Relaxed structures: P42/mmc PtS(101) on I4/mmm SrO2(001)

1 cell of PtS(101) on 2 of SrO2(001), with [010] along [100]; the film is strained by +1.6% and +0.3% in the plane and −0.8% along its normal. The learned potential PET-MAD placed the film on the substrate, for up to three pairs of terminations. DFT then relaxed up to 6 Å on each side of the interface, with the rest of the substrate held and the rest of the film rigid, and the same atoms of each slab alone.

The interface (24 O, 16 Pt, 16 S and 12 Sr atoms), relaxed in r2SCAN+rVV10:
68
Lattice="3.5317 0 0 0 7.0633 0 0 0 56" pbc="T T F"
O 3.528 3.525 6.849
O 3.528 7.056 6.849
Sr 1.762 1.759 7.648
Sr 1.762 5.291 7.648
O 3.528 3.525 8.357
O 3.528 7.057 8.357
O 1.756 1.771 10.201
O 1.756 5.303 10.201
Sr 3.527 0.001 10.952
Sr 3.527 3.532 10.952
O 1.766 1.766 11.693
O 1.766 5.298 11.693
O 0 0 13.515
O 0 3.532 13.515
Sr 1.766 1.766 14.264
Sr 1.766 5.298 14.264
O 0 0 15.013
O 0 3.532 15.013
O 1.766 1.766 16.835
O 1.766 5.298 16.835
Sr 0 0 17.584
Sr 0 3.532 17.584
O 1.766 1.766 18.333
O 1.766 5.298 18.333
O 0 0 20.155
O 0 3.532 20.155
Sr 1.767 1.758 20.816
Sr 1.766 5.309 20.923
O 0.002 3.428 21.641
O 0.003 0.108 21.651
O 1.765 5.342 23.291
O 1.762 1.672 24.247
Sr 0.004 3.574 24.191
Sr 3.529 6.926 24.416
O 1.767 5.224 24.766
O 1.772 2.54 25.505
S 1.749 6.884 26.962
Pt 1.749 1.976 27.526
Pt 3.515 5.579 27.702
S 1.749 4.197 28.255
S 1.742 1.566 29.755
Pt 3.507 0.223 30.475
Pt 1.743 3.746 30.511
S 1.741 5.96 31.236
S 1.739 3.309 32.782
Pt 3.506 1.977 33.512
Pt 1.738 5.511 33.514
S 1.74 0.647 34.246
S 1.739 5.031 35.78
Pt 1.738 0.17 36.511
Pt 3.506 3.699 36.51
S 1.74 2.37 37.243
S 1.739 6.754 38.777
Pt 1.738 1.893 39.509
Pt 3.506 5.422 39.508
S 1.74 4.093 40.241
S 1.739 1.413 41.775
Pt 3.506 0.081 42.506
Pt 1.738 3.615 42.507
S 1.74 5.815 43.239
S 1.741 3.157 44.772
Pt 3.507 1.827 45.501
Pt 1.741 5.352 45.504
S 1.742 0.491 46.187
S 1.744 4.883 47.782
Pt 1.742 0.083 48.39
Pt 3.508 3.507 48.408
S 1.742 2.2 49.165

The strained slab of P42/mmc PtS(101) alone (16 Pt and 16 S atoms), relaxed in r2SCAN+rVV10:
32
Lattice="3.5317 0 0 0 7.0633 0 0 0 35.84" pbc="T T F"
S 1.734 6.972 6.773
Pt 1.734 2.014 7.527
Pt 3.5 5.68 7.56
S 1.734 4.284 8.152
S 1.734 1.598 9.708
Pt 3.499 0.236 10.348
Pt 1.734 3.785 10.415
S 1.733 5.983 11.139
S 1.734 3.346 12.693
Pt 3.5 2.014 13.423
Pt 1.733 5.549 13.424
S 1.735 0.685 14.156
S 1.734 5.069 15.69
Pt 1.733 0.208 16.422
Pt 3.5 3.737 16.421
S 1.735 2.408 17.154
S 1.734 6.792 18.688
Pt 1.733 1.931 19.42
Pt 3.5 5.46 19.419
S 1.735 4.13 20.152
S 1.734 1.451 21.686
Pt 3.5 0.119 22.417
Pt 1.733 3.653 22.418
S 1.735 5.853 23.15
S 1.735 3.195 24.682
Pt 3.502 1.865 25.412
Pt 1.736 5.39 25.415
S 1.737 0.529 26.097
S 1.738 4.921 27.693
Pt 1.736 0.121 28.301
Pt 3.503 3.544 28.318
S 1.737 2.238 29.075
